Relaxed structures from a DFT study of MoF adsorbed on Mo/Si-terminated tetragonal MoSi2(110)

They can include metastable forms and reference structures, such as a clean host or a free molecule. Learned potentials proposed many of the starting structures, and made any amorphous part.

A slab (FMo29Si56), relaxed in rev-vdW-DF2 with the first 42 atoms held:
86
Lattice="12.0174 0 0 -6.0044 10.4182 0 0 0 22.5" pbc="T T F"
Si 10.746 0.245 6
Mo 8.155 0.744 6
Si 5.564 1.243 6
Si 3.021 1.733 6
Mo 0.43 2.232 6
Si 9.857 2.732 6
Si 7.314 3.222 6
Mo 4.723 3.721 6
Si 2.132 4.22 6
Si -0.411 4.71 6
Mo -3.002 5.209 6
Si 6.424 5.708 6
Si 3.881 6.198 6
Mo 1.29 6.697 6
Si -1.301 7.197 6
Si -3.844 7.686 6
Mo 5.583 8.186 6
Si 2.992 8.685 6
Si 0.449 9.175 6
Mo -2.142 9.674 6
Si -4.733 10.173 6
Mo 0 0 8.274
Si 9.426 0.499 8.274
Si 6.884 0.989 8.274
Mo 4.293 1.488 8.274
Si 1.702 1.988 8.274
Si -0.841 2.477 8.274
Mo 8.585 2.977 8.274
Si 5.994 3.476 8.274
Si 3.451 3.966 8.274
Mo 0.86 4.465 8.274
Si -1.731 4.964 8.274
Si 7.744 5.454 8.274
Mo 5.153 5.953 8.274
Si 2.562 6.452 8.274
Si 0.019 6.942 8.274
Mo -2.572 7.441 8.274
Si 6.854 7.941 8.274
Si 4.312 8.431 8.274
Mo 1.721 8.93 8.274
Si -0.871 9.429 8.274
Si -3.413 9.919 8.274
Mo 8.158 0.742 10.516
Mo 0.432 2.219 10.5
Mo 4.724 3.734 10.507
Mo 9.009 5.192 10.51
Mo 1.292 6.694 10.544
Si -3.851 7.677 10.527
Mo 5.586 8.184 10.518
Mo -2.148 9.674 10.537
Si 10.748 0.241 10.561
Si 5.566 1.264 10.568
Si 3.017 1.738 10.562
Si 9.862 2.718 10.556
Si 7.313 3.225 10.563
Si 2.131 4.213 10.558
Si -0.415 4.704 10.566
Si 6.435 5.707 10.58
Si 3.879 6.202 10.568
Si -1.285 7.189 10.609
Si 2.987 8.684 10.579
Si 0.449 9.164 10.585
Si -4.725 10.167 10.573
Mo 4.274 1.557 12.716
Mo 8.601 2.967 12.704
Mo 0.865 4.409 12.711
Mo 5.162 5.972 12.718
Mo 6.013 10.398 12.715
Si 9.416 0.47 12.812
Si 6.95 1.037 12.84
Si 1.68 1.948 12.807
Si -0.812 2.453 12.796
Si 5.971 3.503 12.813
Si 3.469 4.008 12.8
Si -1.752 4.925 12.828
Si 2.573 6.446 12.848
Mo -2.53 7.436 12.767
Si 6.864 7.929 12.828
Si 4.326 8.436 12.809
Mo 1.697 8.949 12.758
Si -0.792 9.677 12.797
Si 7.803 5.444 12.87
Si -3.393 9.895 12.883
Si 0.126 6.779 13.035
Mo -1.103 8.173 14.594
F -1.784 8.216 16.368

A slab (FMo29Si56), relaxed in rev-vdW-DF2 with the first 42 atoms held:
86
Lattice="12.0174 0 0 -6.0044 10.4182 0 0 0 22.5" pbc="T T F"
Si 10.746 0.245 6
Mo 8.155 0.744 6
Si 5.564 1.243 6
Si 3.021 1.733 6
Mo 0.43 2.232 6
Si 9.857 2.732 6
Si 7.314 3.222 6
Mo 4.723 3.721 6
Si 2.132 4.22 6
Si -0.411 4.71 6
Mo -3.002 5.209 6
Si 6.424 5.708 6
Si 3.881 6.198 6
Mo 1.29 6.697 6
Si -1.301 7.197 6
Si -3.844 7.686 6
Mo 5.583 8.186 6
Si 2.992 8.685 6
Si 0.449 9.175 6
Mo -2.142 9.674 6
Si -4.733 10.173 6
Mo 0 0 8.274
Si 9.426 0.499 8.274
Si 6.884 0.989 8.274
Mo 4.293 1.488 8.274
Si 1.702 1.988 8.274
Si -0.841 2.477 8.274
Mo 8.585 2.977 8.274
Si 5.994 3.476 8.274
Si 3.451 3.966 8.274
Mo 0.86 4.465 8.274
Si -1.731 4.964 8.274
Si 7.744 5.454 8.274
Mo 5.153 5.953 8.274
Si 2.562 6.452 8.274
Si 0.019 6.942 8.274
Mo -2.572 7.441 8.274
Si 6.854 7.941 8.274
Si 4.312 8.431 8.274
Mo 1.721 8.93 8.274
Si -0.871 9.429 8.274
Si -3.413 9.919 8.274
Si 10.739 0.236 10.527
Mo 8.158 0.743 10.518
Mo 0.424 2.233 10.537
Mo 4.726 3.718 10.516
Mo 9.017 5.196 10.5
Mo 1.291 6.711 10.507
Mo 5.577 8.169 10.51
Mo -2.14 9.671 10.544
Si 5.56 1.243 10.579
Si 3.021 1.723 10.586
Si 9.864 2.726 10.573
Si 7.316 3.218 10.56
Si 2.134 4.24 10.568
Si -0.415 4.715 10.561
Si 6.429 5.695 10.556
Si 3.881 6.201 10.563
Si -1.3 7.19 10.558
Si -3.847 7.681 10.566
Si 3.003 8.684 10.579
Si 0.447 9.179 10.568
Si -4.717 10.166 10.608
Mo 8.585 2.958 12.715
Mo 0.841 4.534 12.716
Mo 5.169 5.944 12.705
Mo -2.567 7.385 12.711
Mo 1.731 8.949 12.718
Si 9.437 0.489 12.829
Si 6.899 0.995 12.809
Mo 4.269 1.508 12.757
Si 1.779 2.235 12.803
Si 5.984 3.447 12.812
Si 3.518 4.014 12.84
Si -1.752 4.925 12.806
Si 7.774 5.431 12.795
Si 2.539 6.48 12.812
Si 0.038 6.986 12.801
Si 6.833 7.902 12.829
Si -0.857 9.422 12.849
Mo -5.961 10.414 12.768
Si -0.822 2.454 12.88
Si 4.371 8.422 12.869
Si -3.303 9.757 13.03
Mo 1.476 0.725 14.595
F 0.808 0.766 16.372

A slab (FMo29Si56), relaxed in rev-vdW-DF2 with the first 42 atoms held:
86
Lattice="12.0174 0 0 -6.0044 10.4182 0 0 0 22.5" pbc="T T F"
Si 10.746 0.245 6
Mo 8.155 0.744 6
Si 5.564 1.243 6
Si 3.021 1.733 6
Mo 0.43 2.232 6
Si 9.857 2.732 6
Si 7.314 3.222 6
Mo 4.723 3.721 6
Si 2.132 4.22 6
Si -0.411 4.71 6
Mo -3.002 5.209 6
Si 6.424 5.708 6
Si 3.881 6.198 6
Mo 1.29 6.697 6
Si -1.301 7.197 6
Si -3.844 7.686 6
Mo 5.583 8.186 6
Si 2.992 8.685 6
Si 0.449 9.175 6
Mo -2.142 9.674 6
Si -4.733 10.173 6
Mo 0 0 8.274
Si 9.426 0.499 8.274
Si 6.884 0.989 8.274
Mo 4.293 1.488 8.274
Si 1.702 1.988 8.274
Si -0.841 2.477 8.274
Mo 8.585 2.977 8.274
Si 5.994 3.476 8.274
Si 3.451 3.966 8.274
Mo 0.86 4.465 8.274
Si -1.731 4.964 8.274
Si 7.744 5.454 8.274
Mo 5.153 5.953 8.274
Si 2.562 6.452 8.274
Si 0.019 6.942 8.274
Mo -2.572 7.441 8.274
Si 6.854 7.941 8.274
Si 4.312 8.431 8.274
Mo 1.721 8.93 8.274
Si -0.871 9.429 8.274
Si -3.413 9.919 8.274
Mo 8.154 0.762 10.508
Mo 0.431 2.233 10.5
Mo 4.725 3.719 10.515
Mo -3.004 5.211 10.509
Mo 1.284 6.7 10.535
Mo 5.588 8.188 10.547
Si 0.445 9.185 10.524
Mo -2.135 9.672 10.521
Si 10.741 0.249 10.566
Si 5.575 1.244 10.579
Si 3.024 1.726 10.565
Si 9.861 2.741 10.558
Si 7.31 3.225 10.559
Si 2.131 4.204 10.562
Si -0.417 4.712 10.559
Si 6.422 5.71 10.578
Si 3.888 6.207 10.585
Si -1.296 7.194 10.572
Si -3.845 7.688 10.573
Si 3.008 8.686 10.611
Si -4.728 10.178 10.561
Mo 0.024 0.045 12.706
Mo 4.306 1.476 12.721
Mo 8.581 2.987 12.709
Mo 0.828 4.422 12.706
Mo -2.563 7.436 12.72
Si 9.412 0.545 12.828
Si 1.69 2.004 12.806
Si -0.835 2.463 12.797
Si 5.989 3.496 12.81
Si 3.501 3.9 12.835
Si -1.747 4.971 12.81
Si 7.76 5.447 12.806
Mo 5.131 5.943 12.757
Si 2.551 6.202 12.8
Mo 1.754 8.916 12.77
Si -0.867 9.421 12.835
Si -3.377 9.918 12.823
Si 6.929 0.971 12.852
Si 0.039 6.952 12.87
Si 6.875 7.952 12.859
Si 4.48 8.537 13.04
Mo 2.813 7.715 14.596
F 2.157 7.925 16.366
